Relaxed structures: C2/c SrSiO3(10-1) on Pnma CuSbS2(001)

1 cell of SrSiO3(10-1) on 4 of CuSbS2(001), with [010] along [1-10]; the film is strained by +2.4% and −4.5% in the plane and +0.9% along its normal. The learned potential PET-MAD placed the film on the substrate, for up to three pairs of terminations. DFT then relaxed up to 6 Å on each side of the interface, with the rest of the substrate held and the rest of the film rigid, and the same atoms of each slab alone.

The interface (32 Cu, 72 O, 64 S, 32 Sb, 24 Si and 24 Sr atoms), relaxed in r2SCAN+rVV10:
248
Lattice="3.7688 6.0424 0 -11.3064 6.0424 0 0 0 61.44" pbc="T T F"
S -2.828 2.344 6.69
S 0.941 2.344 6.69
S -6.596 8.387 6.69
S -2.828 8.387 6.69
Cu -6.593 4.447 7.356
Cu -2.824 4.447 7.356
Cu 0.945 4.447 7.356
Cu -6.593 10.49 7.356
S -8.477 5.472 7.782
S -4.709 5.472 7.782
S -0.94 5.472 7.782
S 2.829 5.472 7.782
Sb -0.942 1.809 8.333
Sb -8.48 7.851 8.333
Sb -4.711 7.851 8.333
Sb -0.942 7.851 8.333
Sb -6.598 4.441 10.315
Sb -2.829 4.441 10.315
Sb 0.94 4.441 10.315
Sb -6.598 10.484 10.315
S -10.364 6.83 10.775
S -6.596 6.83 10.775
S -2.827 6.83 10.775
S 0.942 6.83 10.775
Cu -0.942 1.506 11.841
Cu -8.48 7.549 11.841
Cu -4.711 7.549 11.841
Cu -0.942 7.549 11.841
S -4.711 3.78 11.927
S -0.942 3.78 11.927
S -8.48 9.822 11.927
S -4.711 9.822 11.927
S -0.942 0.758 13.994
S -8.48 6.801 13.994
S -4.711 6.801 13.994
S -0.942 6.801 13.994
Cu -4.711 4.527 14.08
Cu -0.942 4.528 14.08
Cu -8.48 10.57 14.08
Cu -4.711 10.57 14.08
S -6.595 3.773 15.164
S -2.827 3.774 15.164
S 0.942 3.774 15.164
S -6.595 9.816 15.164
Sb -10.364 7.412 15.648
Sb -6.595 7.412 15.648
Sb -2.827 7.413 15.648
Sb 0.942 7.413 15.648
Sb -8.48 4.672 17.481
Sb -4.711 4.672 17.481
Sb -0.942 4.672 17.481
Sb 2.827 4.672 17.481
S -0.942 2.269 17.965
S -8.48 8.311 17.965
S -4.711 8.311 17.965
S -0.942 8.311 17.965
Cu -2.827 1.515 19.049
Cu 0.942 1.515 19.049
Cu -6.595 7.557 19.049
Cu -2.827 7.557 19.049
S -6.595 5.284 19.135
S -2.827 5.284 19.135
S 0.942 5.284 19.135
S -6.595 11.327 19.135
S -2.827 2.263 21.201
S 0.942 2.263 21.201
S -6.595 8.305 21.201
S -2.827 8.305 21.201
Cu -6.595 4.536 21.288
Cu -2.827 4.536 21.288
Cu 0.942 4.536 21.288
Cu -6.595 10.579 21.288
S -8.48 5.29 22.371
S -4.711 5.29 22.371
S -0.942 5.29 22.371
S 2.827 5.29 22.371
Sb -0.942 1.651 22.855
Sb -8.48 7.694 22.855
Sb -4.711 7.694 22.855
Sb -0.942 7.694 22.855
Sb -6.595 4.391 24.688
Sb -2.827 4.391 24.688
Sb 0.942 4.391 24.688
Sb -6.595 10.434 24.688
S -10.364 6.795 25.173
S -6.595 6.795 25.173
S -2.827 6.795 25.173
S 0.942 6.795 25.173
Cu -0.942 1.506 26.256
S -4.711 3.78 26.342
S -0.942 3.78 26.342
Cu -8.48 7.549 26.256
Cu -4.711 7.549 26.256
Cu -0.942 7.549 26.256
S -8.48 9.822 26.342
S -4.711 9.822 26.342
S -0.942 0.758 28.409
S -8.48 6.801 28.409
S -4.711 6.801 28.409
S -0.942 6.801 28.409
Cu -4.711 4.527 28.495
Cu -0.942 4.528 28.495
Cu -8.48 10.57 28.495
Cu -4.711 10.57 28.495
S -6.579 3.823 29.602
S -2.837 3.776 29.564
S 0.956 3.803 29.582
S -6.596 9.831 29.558
Sb -6.609 7.421 29.957
Sb 0.928 7.407 29.973
Sb -10.397 7.465 30.14
Sb -2.861 7.483 30.137
Sb -0.93 4.727 31.825
Sb 2.914 4.689 32.022
Sb -8.502 4.768 31.969
Sb -4.663 4.628 32.061
S -0.878 2.303 32.302
S -4.646 8.379 32.325
S -8.595 8.373 32.595
Cu -6.614 7.425 32.694
S -1.137 8.332 32.721
Cu 0.896 7.496 32.774
S 0.937 5.372 33.478
Cu 0.831 1.46 33.621
S -2.7 5.147 33.622
S -6.596 5.356 33.592
Cu -3 7.407 33.621
S -6.549 11.31 33.717
O 0.56 2.571 35.252
O -4.037 7.47 35.335
Sr -0.556 4.6 36.132
Sr -6.435 7.364 36.201
Si 0.978 1.82 36.581
Si -3.082 7.451 36.606
O 0.062 0.454 36.803
O -2.326 8.906 36.837
O -1.923 6.394 36.889
O -8.814 7.479 36.919
O 1.163 5.969 37.019
O -6.921 5.379 37.241
O 0.523 2.834 37.835
Si 2.557 6.053 37.769
Si -6.315 4.089 37.911
Sr -9.371 5.123 37.889
O -4.17 7.241 37.864
Sr -0.066 7.996 37.899
O -1.823 3.756 38.422
O -6.214 8.695 38.496
O -8.156 10.927 38.676
O -1.408 1.276 38.848
O -4.986 4.124 38.797
O -3.784 9.602 38.925
Si -0.691 2.768 38.968
Si -4.767 8.259 39.028
Sr -8.606 8.699 39.339
Sr -3.086 5.544 39.395
O -9.237 6.174 40.025
O -1.018 7.268 39.982
O 0.028 2.79 40.389
O -4.454 7.592 40.437
Sr -6.038 3.27 41.042
Sr 3.285 6.228 41.035
Si -8.429 6.109 41.397
Si -0.574 6.625 41.37
O -1.543 5.274 41.563
O -7.673 7.583 41.57
O -4.092 4.665 41.711
O -8.472 9.997 41.712
O -7.296 5.089 41.812
O 0.92 6.255 41.759
Sr 0.33 3.799 42.608
Si -2.772 4.791 42.591
O -9.572 6.009 42.609
Sr -5.322 6.82 42.607
O -1.071 7.632 42.605
Si -7.874 8.852 42.623
O -3.35 8.552 43.394
O -0.257 1.346 43.451
O -2.175 3.643 43.5
O -6.554 8.978 43.504
O -2.973 6.059 43.645
O -9.104 8.37 43.65
Si -10.07 7.017 43.844
Si -2.217 7.534 43.816
Sr 1.141 7.436 44.16
Sr -4.596 10.375 44.196
O 0.596 4.915 44.811
O -6.259 6.037 44.77
O -9.637 6.385 45.238
O -1.421 7.512 45.196
Sr -1.96 4.981 45.846
Sr -7.529 8.084 45.812
Si 1.396 4.888 46.191
Si -5.825 5.403 46.163
O -6.794 4.052 46.357
O 2.152 6.361 46.364
O -2.416 2.733 46.506
O -5.574 9.486 46.505
O -4.331 5.033 46.554
O -8.778 9.91 46.606
Si -1.818 1.588 47.417
O 0.253 4.787 47.403
O -6.322 6.41 47.4
Sr -1.152 8.619 47.402
Si -4.254 9.611 47.385
Sr -6.804 11.64 47.401
O -1.739 6.166 48.245
O -8.601 7.33 48.188
O -0.499 1.714 48.298
O -3.657 8.463 48.294
O -8.224 4.837 48.439
O 0.72 7.148 48.444
Si -0.246 5.795 48.638
Si -7.468 6.312 48.61
Sr 1.459 3.111 48.99
Sr -4.109 6.214 48.954
O -7.716 10.868 49.55
O -4.619 3.637 49.589
O 0.192 5.165 50.029
O -6.666 6.26 49.98
Sr -1.499 0.872 50.632
Sr -3.526 9.766 50.68
Si -3.927 3.659 51.023
Si -7.384 10.233 50.97
O -8.356 8.889 51.112
O -3.219 5.152 51.165
O 0.404 2.275 51.293
O -3.986 7.572 51.45
O -5.924 9.8 51.467
O -2.794 2.665 51.556
O -5.152 3.576 52.135
Sr -0.754 4.439 52.102
Sr -6.529 7.298 52.115
O -7.953 11.276 52.117
Si -9.574 8.423 52.179
Si -3.422 6.356 52.313
O -8.941 7.183 52.919
O -7.104 4.951 53.096
O -2.024 6.383 53.064
O 1.488 3.65 53.191
O 1.216 6.166 53.245
O -4.691 5.904 53.276
Si -5.606 4.518 53.484
Si 2.347 5.058 53.488
Sr -9.508 5.101 53.684
Sr -0.345 7.856 53.764
O -5.231 3.673 54.743
O -7.935 11.034 54.673

The strained slab of C2/c SrSiO3(10-1) alone (72 O, 24 Si and 24 Sr atoms), relaxed in r2SCAN+rVV10:
120
Lattice="3.7688 6.0424 0 -11.3064 6.0424 0 0 0 33.6" pbc="T T F"
O 0.607 2.721 7.062
O -4.2 7.45 7.136
Sr -0.526 4.581 8.028
Sr -6.417 7.371 8.107
Si 0.991 1.886 8.327
Si -3.175 7.411 8.325
O 0.07 0.502 8.542
O -2.007 6.341 8.57
O -2.354 8.841 8.61
O -8.817 7.498 8.716
O 1.173 6.032 8.753
O -6.966 5.307 8.939
Si 2.572 6.088 9.506
O 0.537 2.827 9.674
Si -6.343 4.045 9.653
Sr -9.388 5.153 9.693
O -4.173 7.224 9.695
Sr -0.112 7.984 9.684
O -1.818 3.76 10.229
O -6.221 8.689 10.333
O -8.16 10.932 10.391
O -5.01 4.118 10.537
O -1.413 1.27 10.63
O -3.794 9.607 10.711
Si -0.695 2.758 10.777
Si -4.762 8.257 10.84
Sr -8.623 8.721 11.129
Sr -3.117 5.531 11.188
O -9.261 6.188 11.825
O -1.038 7.275 11.776
O -0.011 2.775 12.216
O -4.441 7.612 12.26
Sr -6.066 3.284 12.829
Sr 3.259 6.245 12.83
Si -8.454 6.124 13.197
Si -0.599 6.64 13.169
O -1.568 5.289 13.363
O -7.698 7.597 13.37
O -4.117 4.68 13.511
O -8.497 10.012 13.512
O -7.322 5.104 13.612
O 0.895 6.27 13.559
Sr 0.305 3.814 14.408
Si -2.797 4.806 14.391
O -9.597 6.024 14.409
Sr -5.347 6.834 14.407
O -1.097 7.646 14.405
Si -7.899 8.867 14.424
O -3.375 8.566 15.194
O -0.282 1.36 15.251
O -2.2 3.658 15.3
O -6.58 8.993 15.304
O -2.998 6.074 15.445
O -9.129 8.384 15.45
Si -10.095 7.032 15.644
Si -2.242 7.549 15.616
Sr 1.116 7.451 15.96
Sr -4.622 10.39 15.996
O 0.571 4.93 16.611
O -6.284 6.052 16.57
O -9.663 6.399 17.038
O -1.446 7.527 16.996
Sr -1.985 4.995 17.646
Sr -7.555 8.099 17.612
Si 1.37 4.902 17.991
Si -5.85 5.418 17.964
O -6.819 4.067 18.157
O 2.126 6.375 18.164
O -2.442 2.747 18.306
O -5.599 9.5 18.305
O -4.356 5.048 18.354
O -8.804 9.925 18.406
Si -1.844 1.603 19.218
O 0.227 4.802 19.203
O -6.348 6.424 19.2
Sr -1.177 8.634 19.202
Si -4.279 9.626 19.185
Sr -6.829 11.655 19.201
O -1.764 6.181 20.045
O -8.626 7.344 19.988
O -0.524 1.729 20.099
O -3.683 8.478 20.094
O -8.249 4.852 20.239
O 0.695 7.162 20.244
Si -0.271 5.81 20.438
Si -7.493 6.327 20.41
Sr 1.434 3.126 20.79
Sr -4.135 6.229 20.754
O -7.741 10.882 21.35
O -4.645 3.651 21.389
O 0.167 5.18 21.83
O -6.691 6.274 21.78
Sr -1.525 0.886 22.432
Sr -3.551 9.781 22.48
Si -3.952 3.674 22.823
Si -7.41 10.248 22.77
O -8.381 8.903 22.912
O -3.244 5.167 22.965
O 0.379 2.29 23.093
O -4.011 7.587 23.251
O -5.95 9.815 23.267
O -2.819 2.68 23.356
O -5.177 3.591 23.935
Sr -0.78 4.454 23.902
Sr -6.554 7.313 23.915
O -7.978 11.291 23.917
Si -9.599 8.438 23.979
Si -3.447 6.371 24.113
O -8.966 7.198 24.719
O -7.13 4.966 24.896
O -2.049 6.398 24.864
O 1.462 3.665 24.991
O 1.191 6.181 25.045
O -4.716 5.919 25.076
Si -5.631 4.533 25.284
Si 2.322 5.073 25.288
Sr -9.533 5.116 25.484
Sr -0.37 7.871 25.564
O -5.256 3.687 26.544
O -7.96 11.049 26.473

The interface (32 Cu, 72 O, 64 S, 32 Sb, 24 Si and 24 Sr atoms), relaxed in r2SCAN+rVV10:
248
Lattice="3.7688 6.0424 0 -11.3064 6.0424 0 0 0 61.44" pbc="T T F"
Sb -6.59 4.495 6.737
Sb -2.821 4.495 6.737
Sb 0.948 4.495 6.737
Sb -6.59 10.537 6.737
S -10.359 6.824 7.117
S -6.591 6.824 7.117
S -2.822 6.824 7.117
S 0.947 6.824 7.117
Cu -0.935 1.495 8.184
Cu -8.473 7.538 8.184
Cu -4.704 7.538 8.184
Cu -0.935 7.538 8.184
S -4.707 3.757 8.314
S -0.938 3.757 8.314
S -8.476 9.799 8.314
S -4.707 9.799 8.314
S -0.946 0.765 10.35
Cu -4.712 4.528 10.449
Cu -0.943 4.528 10.449
Cu 2.826 4.528 10.449
S -8.484 6.808 10.35
S -4.715 6.808 10.35
S -0.946 6.808 10.35
Cu -4.712 10.571 10.449
S -6.595 3.773 11.508
S -2.827 3.774 11.508
S 0.942 3.774 11.508
S -6.595 9.816 11.508
Sb -10.364 7.412 11.992
Sb -6.595 7.412 11.992
Sb -2.827 7.413 11.992
Sb 0.942 7.413 11.992
Sb -8.48 4.672 13.825
Sb -4.711 4.672 13.825
Sb -0.942 4.672 13.825
Sb 2.827 4.672 13.825
S -0.942 2.269 14.309
S -8.48 8.311 14.309
S -4.711 8.311 14.309
S -0.942 8.311 14.309
Cu -2.827 1.515 15.393
Cu 0.942 1.515 15.393
Cu -6.595 7.557 15.393
Cu -2.827 7.557 15.393
S -6.595 5.284 15.479
S -2.827 5.284 15.479
S 0.942 5.284 15.479
S -6.595 11.327 15.479
S -2.827 2.263 17.546
S 0.942 2.263 17.546
S -6.595 8.305 17.546
S -2.827 8.305 17.546
Cu -6.595 4.536 17.632
Cu -2.827 4.536 17.632
Cu 0.942 4.536 17.632
Cu -6.595 10.579 17.632
S -8.48 5.29 18.715
S -4.711 5.29 18.715
S -0.942 5.29 18.715
S 2.827 5.29 18.715
Sb -0.942 1.651 19.2
Sb -8.48 7.694 19.2
Sb -4.711 7.694 19.2
Sb -0.942 7.694 19.2
Sb -6.595 4.391 21.033
Sb -2.827 4.391 21.033
Sb 0.942 4.391 21.033
Sb -6.595 10.434 21.033
S -10.364 6.795 21.517
S -6.595 6.795 21.517
S -2.827 6.795 21.517
S 0.942 6.795 21.517
Cu -0.942 1.506 22.6
Cu -8.48 7.549 22.6
Cu -4.711 7.549 22.6
Cu -0.942 7.549 22.6
S -4.711 3.78 22.687
S -0.942 3.78 22.687
S -8.48 9.822 22.687
S -4.711 9.822 22.687
S -0.942 0.758 24.753
Cu -4.711 4.527 24.84
Cu -0.942 4.528 24.84
S -8.48 6.801 24.753
S -4.711 6.801 24.753
S -0.942 6.801 24.753
Cu -8.48 10.57 24.84
Cu -4.711 10.57 24.84
S -6.595 3.773 25.923
S -2.827 3.774 25.923
S 0.942 3.774 25.923
S -6.595 9.816 25.923
Sb -10.364 7.412 26.407
Sb -6.595 7.412 26.407
Sb -2.827 7.413 26.407
Sb 0.942 7.413 26.407
Sb -8.48 4.672 28.24
Sb -4.711 4.672 28.24
Sb -0.942 4.672 28.24
Sb 2.827 4.672 28.24
S -0.942 2.269 28.724
S -8.48 8.311 28.724
S -4.711 8.311 28.724
S -0.942 8.311 28.724
Cu -6.59 7.477 29.659
Cu -2.817 1.519 29.814
Cu -2.821 7.564 29.84
Cu 0.949 1.576 29.882
S -6.619 5.244 29.896
S -2.85 5.28 29.921
S 0.939 5.289 29.881
S -6.61 11.38 29.891
S -6.588 8.425 31.679
S -2.906 2.27 31.945
S 0.921 2.313 32.044
Cu 0.893 4.576 32.032
S -2.827 8.414 31.963
Cu -2.986 4.536 32.131
Cu -6.712 4.649 32.115
Cu -6.665 10.665 32.082
S -1.017 5.239 33.095
S 2.724 5.243 33.224
S -4.849 5.389 33.172
S -8.589 5.319 33.257
Sb -4.85 7.808 33.278
Sb -1.104 1.58 33.492
Sb -8.398 7.698 33.544
Sb -1.142 7.561 33.697
O -2.84 6.902 35.109
O -9.913 7.939 35.178
Sr 0.438 4.181 35.614
Sr -5.69 6.556 36.214
Si -2.174 6.706 36.547
Si -9.566 7.206 36.56
O -10.447 5.825 36.723
O 1.98 5.342 36.949
O -1.107 5.57 36.867
O -8.051 6.829 36.919
O -1.387 8.107 36.94
O -6.206 4.525 37.084
O 1.226 2.206 37.742
O -3.413 6.543 37.665
Si -7.933 11.396 37.699
Sr -4.843 10.425 37.806
Si -5.529 3.35 37.89
Sr 0.822 7.34 37.927
O -5.441 7.935 38.426
O -7.348 10.179 38.545
O -1.141 2.961 38.612
O -0.535 0.523 38.835
O -4.241 3.534 38.805
Si -3.982 7.507 38.922
O -3.006 8.851 38.877
Si 0.108 2.055 38.962
Sr -2.267 4.865 39.329
Sr -7.841 7.992 39.296
O -0.211 6.569 39.939
O -8.417 5.438 39.964
O 0.93 2.047 40.334
O -3.665 6.805 40.312
Sr -1.446 8.61 40.991
Sr -7.193 11.55 40.989
Si -7.612 5.395 41.34
Si 0.243 5.91 41.313
O -0.726 4.56 41.507
O -6.856 6.868 41.514
O -3.275 3.951 41.654
O 1.737 5.541 41.703
O -7.655 9.283 41.655
O -6.48 4.375 41.755
Si -1.955 4.077 42.535
O -0.255 6.917 42.549
Sr 1.147 3.084 42.551
O -8.755 5.295 42.552
Sr -4.505 6.105 42.55
Si -7.057 8.138 42.567
O -2.533 7.837 43.338
O -1.359 2.929 43.443
O -10.746 6.674 43.394
O -5.738 8.264 43.448
O -2.156 5.345 43.589
O -8.288 7.655 43.593
Si -9.253 6.303 43.787
Si -1.4 6.82 43.759
Sr 1.958 6.721 44.104
Sr -3.78 9.661 44.139
O -5.442 5.323 44.714
O 1.413 4.201 44.755
O -0.604 6.797 45.14
O -8.821 5.67 45.182
Sr -1.144 4.266 45.79
Sr -6.713 7.37 45.755
Si 2.212 4.173 46.134
Si -5.008 4.688 46.107
O -5.977 3.338 46.301
O 2.968 5.646 46.308
O -1.6 2.018 46.449
O -4.758 8.771 46.448
O -3.514 4.319 46.497
O -7.962 9.195 46.55
O 1.069 4.073 47.346
O -5.506 5.695 47.343
Sr -0.336 7.905 47.345
Si -3.437 8.897 47.329
Sr -5.987 10.926 47.345
Si -1.002 0.874 47.361
O -7.784 6.615 48.132
O 0.318 1 48.242
O -0.922 5.452 48.188
O -2.841 7.749 48.237
O -7.407 4.123 48.383
O 1.537 6.433 48.388
Si 0.571 5.081 48.581
Si -6.651 5.597 48.553
Sr -3.293 5.499 48.898
Sr -9.031 8.439 48.933
O -3.803 2.922 49.533
O -6.899 10.153 49.493
O -5.849 5.545 49.924
O 1.009 4.451 49.973
Sr 3.086 6.2 50.575
Sr -2.709 9.052 50.623
Si -6.568 9.519 50.914
Si -3.111 2.945 50.966
O -2.402 4.437 51.108
O -7.54 8.174 51.055
O -10.086 7.603 51.236
O -3.169 6.857 51.394
O -5.108 9.086 51.41
O -1.977 1.951 51.5
Sr 0.062 3.725 52.045
O -4.335 2.861 52.079
Sr -5.712 6.584 52.058
Si -8.757 7.709 52.123
O -7.136 10.562 52.061
Si -2.605 5.642 52.257
O -8.125 6.469 52.863
O -6.288 4.237 53.04
O -1.207 5.669 53.008
O -9.002 8.978 53.135
O -3.874 5.19 53.22
O 2.033 5.451 53.189
Si -4.79 3.803 53.428
Si -8.143 10.386 53.432
Sr -4.923 10.429 53.628
Sr 0.471 7.142 53.707
O -7.118 10.32 54.617
O -4.414 2.958 54.687
